Relaxed structures: I4/mcm Zr2Si(001) on P-6m2 WC(10-10)

1 cell of Zr2Si(001) on 5 of WC(10-10), with [010] along [1-21-6]; the film is strained by −1.9% and −4.3% in the plane and +2.6% along its normal. The learned potential PET-MAD placed the film on the substrate, for up to three pairs of terminations. DFT then relaxed up to 6 Å on each side of the interface, with the rest of the substrate held and the rest of the film rigid, and the same atoms of each slab alone.

The interface (25 C, 10 Si, 25 W and 20 Zr atoms), relaxed in r2SCAN+rVV10:
80
Lattice="-5.6658 2.9049 0 -2.8329 -5.8098 0 0 0 38.4" pbc="T T F"
W -5.668 -2.905 6.864
W -2.835 -2.905 6.864
W -5.668 0 6.864
W -2.835 0 6.864
W -0.002 0 6.864
C -4.253 -4.358 7.59
C -7.086 -1.453 7.59
C -4.253 -1.453 7.59
C -1.42 -1.453 7.59
C -4.253 1.452 7.59
W -2.834 -4.357 9.295
W -5.667 -1.452 9.295
W -2.834 -1.452 9.295
W -5.667 1.452 9.295
W -2.834 1.452 9.295
C -7.087 -2.905 10.151
C -4.254 -2.905 10.151
C -1.421 -2.905 10.151
C -4.254 0 10.151
C -1.421 0 10.151
W -5.666 -2.905 11.825
W -2.833 -2.905 11.825
W -5.666 0 11.825
W -2.833 0 11.825
W 0 0 11.825
C -4.249 -4.357 12.664
C -7.082 -1.452 12.664
C -4.249 -1.452 12.664
C -1.416 -1.452 12.664
C -4.249 1.452 12.664
W -5.664 -4.357 14.343
W -2.834 -4.361 14.341
W -5.666 -1.451 14.337
W -2.831 -1.446 14.341
W -5.667 1.455 14.344
C -7.087 -2.91 15.174
C -4.245 -2.909 15.169
C -1.419 -2.896 15.172
C -4.245 0.009 15.175
C -1.416 0.002 15.209
W -5.659 -2.88 16.831
W -2.833 -2.9 16.844
W -5.67 -0.018 16.838
W -2.834 0.018 16.885
W -5.663 2.897 16.89
C -7.077 -1.47 17.524
C -4.254 -1.431 17.515
C -4.253 1.453 17.687
C -4.21 -4.331 17.771
C -1.463 -1.463 17.771
Zr -2.451 -4.308 19.547
Zr -3.255 -1.45 19.547
Zr -5.686 -3.93 19.565
Zr -5.687 1.084 19.574
Si -5.686 -1.419 20.915
Si -1.437 0.031 20.999
Zr -4.18 -3.325 22.248
Zr -7.524 -2.969 22.245
Zr -3.847 0.13 22.243
Zr -1.527 -2.421 22.253
Si -5.686 -1.42 23.609
Si -1.437 0.033 23.611
Zr -2.41 -4.229 24.953
Zr -5.771 -3.85 24.957
Zr -3.298 -1.514 24.952
Zr -5.599 1.01 24.954
Si -5.686 -1.42 26.327
Si -1.437 0.031 26.29
Zr -4.183 -3.341 27.679
Zr -7.537 -2.967 27.676
Zr -1.522 -2.405 27.679
Zr -3.835 0.128 27.674
Si -5.687 -1.419 29.009
Si -1.436 0.031 29.012
Zr -2.404 -4.293 30.369
Zr -5.705 -3.839 30.371
Zr -3.307 -1.45 30.368
Zr -5.661 0.999 30.373
Si -5.687 -1.42 31.514
Si -1.439 0.031 31.521

The strained slab of I4/mcm Zr2Si(001) alone (10 Si and 20 Zr atoms), relaxed in r2SCAN+rVV10:
30
Lattice="-5.6658 2.9049 0 -2.8329 -5.8098 0 0 0 25.6" pbc="T T F"
Zr -2.39 -4.25 6.795
Zr -5.715 -3.801 6.83
Zr -3.301 -1.413 6.795
Zr -5.643 1.044 6.83
Si -5.679 -1.379 8.123
Si -1.429 0.074 8.111
Zr -4.182 -3.3 9.464
Zr -7.533 -2.917 9.463
Zr -1.51 -2.362 9.465
Zr -3.824 0.16 9.463
Si -5.679 -1.379 10.813
Si -1.429 0.074 10.835
Zr -2.402 -4.188 12.184
Zr -5.764 -3.809 12.188
Zr -3.291 -1.472 12.183
Zr -5.592 1.051 12.185
Si -1.43 0.072 13.521
Si -5.679 -1.379 13.558
Zr -4.175 -3.3 14.91
Zr -7.53 -2.926 14.907
Zr -1.514 -2.364 14.911
Zr -3.828 0.169 14.906
Si -5.68 -1.378 16.241
Si -1.429 0.072 16.244
Zr -2.396 -4.252 17.6
Zr -5.697 -3.797 17.602
Zr -3.299 -1.409 17.6
Zr -5.654 1.04 17.604
Si -5.679 -1.379 18.745
Si -1.432 0.073 18.753

The interface (25 C, 10 Si, 25 W and 20 Zr atoms), relaxed in r2SCAN+rVV10:
80
Lattice="-5.6658 2.9049 0 -2.8329 -5.8098 0 0 0 38.4" pbc="T T F"
W -5.668 -2.905 6.793
W -2.835 -2.905 6.793
W -5.668 0 6.793
W -2.835 0 6.793
W -0.002 0 6.793
C -4.253 -4.358 7.52
C -7.086 -1.453 7.52
C -4.253 -1.453 7.52
C -1.42 -1.453 7.52
C -4.253 1.452 7.52
W -2.834 -4.357 9.224
W -5.667 -1.452 9.224
W -2.834 -1.452 9.224
W -5.667 1.452 9.224
W -2.834 1.452 9.224
C -7.087 -2.905 10.081
C -4.254 -2.905 10.081
C -1.421 -2.905 10.081
C -4.254 0 10.081
C -1.421 0 10.081
W -5.666 -2.905 11.755
W -2.833 -2.905 11.755
W -5.666 0 11.755
W -2.833 0 11.755
W 0 0 11.755
C -4.249 -4.357 12.593
C -7.082 -1.452 12.593
C -4.249 -1.452 12.593
C -1.416 -1.452 12.593
C -4.249 1.452 12.593
W -2.834 -4.359 14.269
W -5.664 -1.451 14.267
W -2.834 -1.453 14.267
W -5.664 1.453 14.269
W -2.833 1.452 14.277
C -7.075 -2.906 15.102
C -4.245 -2.901 15.119
C -1.416 -2.905 15.083
C -4.253 -0.003 15.12
C -1.423 0 15.102
W -5.664 -2.867 16.779
W -2.819 -2.903 16.779
W -5.679 -0.003 16.781
W -2.833 -0.039 16.781
W -5.665 2.904 16.777
C -1.429 -1.459 17.503
C -7.071 -1.447 17.499
C -4.171 -4.383 17.67
C -4.25 -1.452 17.662
C -4.325 1.477 17.671
Si -5.662 -4.354 18.81
Zr -3.741 -2.809 19.624
Zr -7.124 -2.333 19.601
Zr -1.361 -0.561 19.602
Zr -4.742 -0.088 19.629
Si -5.659 -4.353 21.093
Si -7.075 0.005 21.08
Zr -3.264 -4.451 22.369
Zr -5.56 -1.914 22.374
Zr -2.924 -0.983 22.374
Zr -5.22 1.555 22.371
Si -7.075 0.004 23.716
Si -5.658 -4.353 23.782
Zr -3.798 -2.805 25.067
Zr -7.16 -2.426 25.071
Zr -1.322 -0.471 25.068
Zr -4.687 -0.089 25.066
Si -5.658 -4.355 26.383
Si -7.075 0.004 26.449
Zr -3.272 -4.441 27.788
Zr -5.577 -1.926 27.79
Zr -2.906 -0.971 27.791
Zr -5.212 1.546 27.786
Si -5.658 -4.354 29.148
Si -7.075 0.005 29.081
Zr -3.761 -2.842 30.436
Zr -7.124 -2.398 30.422
Zr -1.362 -0.496 30.432
Zr -4.728 -0.051 30.442
Si -5.663 -4.348 31.62

The strained slab of I4/mcm Zr2Si(001) alone (10 Si and 20 Zr atoms), relaxed in r2SCAN+rVV10:
30
Lattice="-5.6658 2.9049 0 -2.8329 -5.8098 0 0 0 26.88" pbc="T T F"
Si -5.656 -4.355 6.86
Zr -3.749 -2.845 8.067
Zr -7.122 -2.389 8.086
Zr -1.358 -0.513 8.085
Zr -4.731 -0.057 8.066
Si -5.656 -4.356 9.333
Si -7.072 0.002 9.408
Zr -3.273 -4.447 10.708
Zr -5.572 -1.932 10.712
Zr -2.907 -0.97 10.713
Zr -5.206 1.545 10.709
Si -5.656 -4.356 12.116
Si -7.073 0.001 12.062
Zr -3.796 -2.808 13.438
Zr -7.157 -2.429 13.442
Zr -1.319 -0.474 13.44
Zr -4.684 -0.092 13.438
Si -5.655 -4.358 14.755
Si -7.072 0.001 14.821
Zr -3.269 -4.444 16.159
Zr -5.574 -1.929 16.162
Zr -2.903 -0.974 16.163
Zr -5.209 1.543 16.158
Si -5.656 -4.357 17.519
Si -7.072 0.002 17.452
Zr -3.758 -2.845 18.808
Zr -7.121 -2.401 18.793
Zr -1.359 -0.5 18.804
Zr -4.726 -0.054 18.813
Si -5.66 -4.351 19.991

The interface (25 C, 10 Si, 25 W and 20 Zr atoms), relaxed in r2SCAN+rVV10:
80
Lattice="-5.6658 2.9049 0 -2.8329 -5.8098 0 0 0 38.4" pbc="T T F"
W -5.668 -2.905 7.344
W -2.835 -2.905 7.344
W -5.668 0 7.344
W -2.835 0 7.344
W -0.002 0 7.344
C -4.253 -4.358 8.071
C -7.086 -1.453 8.071
C -4.253 -1.453 8.071
C -1.42 -1.453 8.071
C -4.253 1.452 8.071
W -2.834 -4.357 9.775
W -5.667 -1.452 9.775
W -2.834 -1.452 9.775
W -5.667 1.452 9.775
W -2.834 1.452 9.775
C -7.087 -2.905 10.631
C -4.254 -2.905 10.631
C -1.421 -2.905 10.631
C -4.254 0 10.631
C -1.421 0 10.631
W -5.666 -2.905 12.306
W -2.833 -2.905 12.306
W -5.666 0 12.306
W -2.833 0 12.306
W 0 0 12.306
C -4.249 -4.357 13.144
C -7.082 -1.452 13.144
C -4.249 -1.452 13.144
C -1.416 -1.452 13.144
C -4.249 1.452 13.144
W -2.83 -4.353 14.822
W -5.666 -1.453 14.828
W -2.836 -1.457 14.822
W -5.667 1.453 14.816
W -2.831 1.452 14.816
C -1.416 0 15.638
C -7.07 -2.906 15.653
C -4.251 -2.909 15.664
C -7.08 0.003 15.664
C -4.261 0 15.653
W -8.465 -2.914 17.299
W -5.671 -2.945 17.34
W -5.66 0.039 17.34
W -2.866 0.007 17.299
W -2.833 -2.906 17.356
C -4.236 -4.354 18.104
C -1.43 -1.457 18.104
C -4.194 -1.471 18.21
C -7.138 -1.435 18.21
C -4.249 1.452 18.22
Si -5.666 -1.454 19.373
Si -1.416 -0.002 19.352
Zr -4.182 -3.341 20.286
Zr -7.469 -2.998 20.266
Zr -1.484 -2.474 20.286
Zr -3.862 0.089 20.266
Si -1.416 -0.002 21.712
Si -5.666 -1.454 21.757
Zr -2.406 -4.263 23.034
Zr -5.758 -3.907 23.034
Zr -3.259 -1.551 23.033
Zr -5.574 0.998 23.034
Si -5.666 -1.454 24.405
Si -1.417 -0.003 24.368
Zr -4.162 -3.382 25.741
Zr -7.527 -3 25.74
Zr -1.501 -2.432 25.744
Zr -3.806 0.094 25.74
Si -5.665 -1.456 27.088
Si -1.416 -0.002 27.116
Zr -2.389 -4.283 28.459
Zr -5.735 -3.885 28.464
Zr -3.276 -1.53 28.459
Zr -5.596 0.977 28.462
Si -5.666 -1.454 29.78
Si -1.418 -0.004 29.762
Zr -4.174 -3.376 31.067
Zr -7.532 -2.976 31.08
Zr -1.495 -2.442 31.066
Zr -3.803 0.073 31.08

The strained slab of I4/mcm Zr2Si(001) alone (10 Si and 20 Zr atoms), relaxed in r2SCAN+rVV10:
30
Lattice="-5.6658 2.9049 0 -2.8329 -5.8098 0 0 0 25.6" pbc="T T F"
Si -5.665 -1.463 6.843
Si -1.415 -0.01 6.845
Zr -4.202 -3.394 8.006
Zr -7.527 -2.965 8.002
Zr -1.46 -2.435 8.006
Zr -3.802 0.04 8.002
Si -5.664 -1.462 9.328
Si -1.415 -0.01 9.336
Zr -2.394 -4.271 10.685
Zr -5.753 -3.901 10.689
Zr -3.268 -1.558 10.685
Zr -5.575 0.977 10.688
Si -1.415 -0.011 12.038
Si -5.664 -1.462 12.075
Zr -4.161 -3.39 13.411
Zr -7.525 -3.008 13.409
Zr -1.5 -2.44 13.414
Zr -3.804 0.086 13.41
Si -5.664 -1.464 14.758
Si -1.414 -0.01 14.785
Zr -2.387 -4.291 16.129
Zr -5.733 -3.893 16.133
Zr -3.275 -1.537 16.128
Zr -5.594 0.969 16.132
Si -5.664 -1.462 17.449
Si -1.416 -0.012 17.432
Zr -4.172 -3.383 18.736
Zr -7.53 -2.984 18.749
Zr -1.493 -2.449 18.736
Zr -3.801 0.065 18.749
